Relaxed point defects in NbFeSi2 (Pbam)

Each is one defect in a periodic cell, named by the atoms that it adds and removes. Nearby atoms may have rearranged, and its site needn't be the most stable one. Unless it was free, the lattice is the bulk crystal's, which may come from another functional.

Ag in place of one Nb atom (AgFe24Nb23Si48), relaxed in r2SCAN:
96
Lattice="8.6517 0 7.536 0 -9.656 -7.536 17.3034 -19.3121 -15.072" pbc="T T T"
Si 18.699 -27.218 -20.01
Si 16.931 -25.312 -18.834
Fe 20.862 -26.594 -16.95
Nb 23.115 -28.501 -16.924
Nb 18.793 -24.612 -16.916
Nb 15.812 -23.672 -16.914
Si 24.876 -27.939 -15.072
Nb 23.094 -25.881 -15.072
Si 20.568 -25.179 -15.072
Si 17.645 -23.003 -15.072
Nb 15.853 -21.047 -15.072
Si 13.322 -20.445 -15.072
Fe 25.169 -26.5 -13.188
Fe 21.629 -24.136 -13.237
Fe 18.064 -21.78 -13.187
Fe 17.301 -19.313 -13.235
Nb 14.464 -18.845 -13.22
Fe 12.21 -16.938 -13.194
Si 20.223 -22.395 -12.465
Si 15.898 -21.064 -12.463
Si 10.054 -17.566 -12.455
Si 14.378 -16.227 -12.467
Si 22.62 -23.132 -11.304
Si 21.997 -20.477 -11.298
Si 18.29 -20.317 -11.303
Si 16.318 -18.307 -11.301
Si 12.602 -18.138 -11.307
Si 8.279 -15.656 -11.31
Si 11.995 -15.487 -11.311
Si 18.706 -17.566 -10.153
Si 20.237 -22.398 -10.143
Si 14.377 -16.234 -10.14
Fe 22.399 -21.681 -9.411
Nb 20.136 -19.782 -9.381
Fe 17.303 -19.315 -9.376
Nb 14.472 -18.843 -9.381
Fe 12.213 -16.935 -9.412
Fe 16.534 -16.858 -9.414
Nb 10.145 -14.944 -9.398
Fe 12.987 -14.479 -9.387
Nb 7.153 -14.008 -9.382
Fe 9.425 -12.121 -9.41
Si 16.242 -18.278 -7.536
Si 21.289 -18.168 -7.536
Nb 18.756 -17.573 -7.536
Nb 14.422 -16.231 -7.536
Si 16.957 -15.629 -7.536
Si 11.941 -15.452 -7.536
Si 14.032 -13.456 -7.536
Si 8.99 -13.349 -7.536
Nb 11.524 -12.728 -7.536
Nb 7.202 -11.395 -7.536
Si 4.662 -10.79 -7.536
Si 9.711 -10.686 -7.536
Fe 16.534 -16.858 -5.658
Nb 18.793 -14.956 -5.692
Fe 12.987 -14.479 -5.685
Nb 15.812 -14.016 -5.694
Fe 9.425 -12.121 -5.662
Fe 13.747 -12.025 -5.661
Nb 11.485 -10.126 -5.691
Fe 8.652 -9.659 -5.696
Nb 5.82 -9.187 -5.691
Fe 3.561 -7.279 -5.66
Si 11.585 -12.742 -4.929
Si 7.253 -11.399 -4.932
Si 5.726 -6.578 -4.932
Si 13.968 -13.476 -3.768
Si 17.671 -13.322 -3.765
Si 13.345 -10.82 -3.774
Si 9.639 -10.661 -3.769
Si 7.666 -8.651 -3.771
Si 3.95 -8.482 -3.765
Si 3.344 -5.831 -3.761
Si 11.572 -12.739 -2.607
Si 15.905 -11.399 -2.604
Si 10.047 -7.906 -2.598
Si 5.726 -6.571 -2.605
Fe 13.741 -12.02 -1.877
Nb 11.492 -10.136 -1.864
Fe 7.865 -7.188 -1.884
Fe 0.761 -2.468 -1.885
Fe 8.65 -9.657 -1.837
Fe 4.325 -4.824 -1.835
Si 12.649 -8.53 0
Ag 10.13 -7.932 0
Si 8.314 -5.96 0
Si 5.388 -3.795 0
Nb 2.878 -3.1 0
Si 1.066 -1.09 0
Nb 7.153 -4.352 1.846
Nb 10.145 -5.288 1.862
Fe 5.089 -2.364 1.877
Nb 2.84 -0.48 1.864
Si 9.02 -3.666 3.765
Si 7.246 -1.752 4.927

Ag in place of one Fe atom (AgFe23Nb24Si48, net moment 1.7 μB), relaxed in r2SCAN:
96
Lattice="8.6517 0 7.536 0 -9.656 -7.536 17.3034 -19.3121 -15.072" pbc="T T T"
Si 16.949 -25.289 -18.829
Fe 20.857 -26.593 -16.953
Nb 23.111 -28.496 -16.929
Nb 18.794 -24.608 -16.92
Nb 15.82 -23.661 -16.919
Si 24.853 -27.857 -15.117
Nb 23.068 -25.865 -15.08
Si 20.564 -25.173 -15.073
Si 17.656 -22.994 -15.079
Nb 15.842 -21.056 -15.089
Si 13.317 -20.458 -15.073
Fe 25.185 -26.497 -13.182
Fe 21.629 -24.14 -13.234
Fe 18.073 -21.783 -13.182
Nb 14.431 -18.844 -13.229
Fe 12.209 -16.937 -13.191
Ag 17.303 -19.312 -13.112
Si 20.232 -22.412 -12.467
Si 10.05 -17.57 -12.467
Si 14.375 -16.212 -12.467
Si 15.789 -21.214 -12.447
Si 22.618 -23.142 -11.305
Si 22.014 -20.473 -11.309
Si 12.593 -18.151 -11.309
Si 8.28 -15.663 -11.319
Si 11.989 -15.482 -11.305
Si 18.466 -20.516 -11.201
Si 16.14 -18.108 -11.201
Si 18.692 -17.586 -10.152
Si 20.23 -22.405 -10.136
Si 14.377 -16.219 -10.136
Fe 17.303 -19.312 -9.455
Fe 22.394 -21.682 -9.423
Nb 20.165 -19.774 -9.364
Nb 14.441 -18.85 -9.364
Fe 12.213 -16.942 -9.423
Fe 16.535 -16.828 -9.379
Nb 10.135 -14.963 -9.383
Fe 12.978 -14.484 -9.367
Nb 7.161 -14.016 -9.384
Fe 9.42 -12.14 -9.379
Si 16.26 -18.301 -7.562
Si 9.695 -10.667 -7.562
Si 21.289 -18.166 -7.536
Nb 18.758 -17.57 -7.538
Nb 14.438 -16.223 -7.533
Si 16.971 -15.615 -7.526
Si 11.918 -15.521 -7.54
Si 8.984 -13.353 -7.526
Si 14.037 -13.447 -7.54
Nb 11.517 -12.745 -7.533
Nb 7.197 -11.398 -7.538
Si 4.667 -10.802 -7.536
Fe 16.536 -16.868 -5.665
Nb 18.788 -14.957 -5.685
Fe 12.978 -14.484 -5.703
Nb 15.807 -14.045 -5.708
Fe 9.419 -12.1 -5.665
Fe 13.694 -12.045 -5.667
Nb 11.475 -10.122 -5.703
Fe 8.652 -9.656 -5.7
Nb 5.829 -9.191 -5.703
Fe 3.609 -7.267 -5.667
Si 11.566 -12.732 -4.932
Si 7.254 -11.398 -4.931
Si 1.514 -7.754 -4.911
Si 5.737 -6.58 -4.932
Si 13.961 -13.488 -3.778
Si 17.658 -13.336 -3.757
Si 13.331 -10.837 -3.772
Si 9.632 -10.646 -3.76
Si 7.671 -8.666 -3.76
Si 3.972 -8.475 -3.772
Si 3.343 -5.824 -3.778
Si 11.58 -12.74 -2.61
Si 15.914 -11.383 -2.616
Si 10.044 -7.918 -2.607
Si 5.723 -6.572 -2.61
Fe 13.75 -12.032 -1.881
Nb 11.496 -10.128 -1.857
Fe 7.875 -7.186 -1.907
Fe 0.777 -2.47 -1.907
Fe 8.652 -9.656 -1.799
Fe 4.326 -4.828 -1.85
Si 12.638 -8.511 -0.001
Nb 10.113 -7.912 -0.018
Si 8.299 -5.974 -0.007
Si 5.391 -3.795 -0.001
Nb 2.887 -3.104 -0.008
Si 1.102 -1.111 -0.045
Nb 10.148 -5.267 1.828
Nb 2.872 -0.468 1.843
Nb 7.167 -4.355 1.851
Fe 5.094 -2.375 1.881
Si 9.023 -3.649 3.753
Si 7.26 -1.738 4.929

Ag in place of one Si atom (AgFe24Nb24Si47), relaxed in r2SCAN:
96
Lattice="8.6517 0 7.536 0 -9.656 -7.536 17.3034 -19.3121 -15.072" pbc="T T T"
Si 18.703 -27.208 -20.004
Si 16.918 -25.381 -18.839
Fe 20.851 -26.596 -16.951
Nb 23.132 -28.505 -16.916
Nb 18.812 -24.624 -16.795
Nb 15.782 -23.678 -16.776
Si 24.904 -27.937 -15.074
Nb 23.088 -25.887 -15.082
Nb 15.854 -21.05 -15.055
Si 13.322 -20.45 -15.076
Si 20.6 -25.172 -15.042
Si 17.642 -23.009 -15.006
Fe 25.196 -26.503 -13.209
Fe 21.651 -24.135 -13.227
Fe 18.081 -21.754 -13.167
Fe 17.297 -19.298 -13.218
Nb 14.469 -18.834 -13.23
Fe 12.221 -16.941 -13.188
Si 20.246 -22.395 -12.459
Si 15.9 -21.05 -12.461
Si 10.059 -17.565 -12.463
Si 14.397 -16.222 -12.471
Si 22.702 -23.172 -11.303
Si 22.021 -20.485 -11.303
Si 18.302 -20.284 -11.303
Si 16.302 -18.304 -11.303
Si 12.615 -18.138 -11.303
Si 8.279 -15.65 -11.303
Si 12.007 -15.483 -11.303
Si 20.246 -22.395 -10.147
Si 18.703 -17.552 -10.138
Si 14.397 -16.223 -10.136
Fe 22.421 -21.693 -9.416
Nb 20.159 -19.776 -9.398
Fe 17.297 -19.298 -9.388
Nb 14.469 -18.834 -9.376
Fe 12.222 -16.941 -9.418
Fe 16.544 -16.847 -9.397
Nb 10.153 -14.955 -9.398
Fe 12.999 -14.479 -9.38
Nb 7.148 -14.013 -9.402
Fe 9.429 -12.098 -9.439
Si 11.948 -15.516 -7.564
Si 8.99 -13.353 -7.6
Nb 7.202 -11.394 -7.551
Si 9.718 -10.63 -7.584
Si 16.252 -18.281 -7.532
Si 21.293 -18.17 -7.54
Nb 18.767 -17.56 -7.528
Nb 14.436 -16.231 -7.524
Si 16.96 -15.634 -7.491
Si 14.007 -13.449 -7.494
Nb 11.516 -12.732 -7.546
Si 4.671 -10.794 -7.53
Fe 9.463 -12.049 -5.792
Nb 18.804 -14.955 -5.672
Fe 12.957 -14.493 -5.677
Nb 15.8 -14.013 -5.668
Fe 13.729 -12.021 -5.653
Nb 11.493 -10.116 -5.697
Fe 8.656 -9.646 -5.693
Nb 5.829 -9.193 -5.69
Fe 3.548 -7.284 -5.655
Fe 16.529 -16.858 -5.643
Si 11.552 -12.75 -4.934
Si 7.284 -11.422 -4.944
Si 5.715 -6.58 -4.924
Si 13.945 -13.475 -3.767
Si 17.676 -13.321 -3.767
Si 13.343 -10.817 -3.767
Si 9.651 -10.659 -3.767
Si 7.666 -8.661 -3.767
Si 3.97 -8.479 -3.767
Si 3.237 -5.838 -3.767
Si 11.552 -12.75 -2.6
Si 15.9 -11.395 -2.609
Si 10.059 -7.909 -2.607
Si 5.715 -6.58 -2.61
Fe 13.729 -12.021 -1.881
Fe 7.877 -7.202 -1.891
Fe 4.305 -4.837 -1.857
Nb 11.493 -10.116 -1.838
Fe 8.656 -9.645 -1.841
Fe 0.811 -2.393 -1.742
Si 12.641 -8.514 0.006
Nb 10.115 -7.904 -0.006
Si 8.308 -5.978 -0.043
Si 5.355 -3.793 -0.04
Nb 2.864 -3.075 0.012
Si 1.066 -0.974 0.05
Nb 10.16 -5.312 1.725
Nb 7.13 -4.366 1.706
Fe 5.118 -2.381 1.882
Nb 2.856 -0.464 1.864
Ag 8.948 -3.763 3.769
Si 7.285 -1.766 4.946
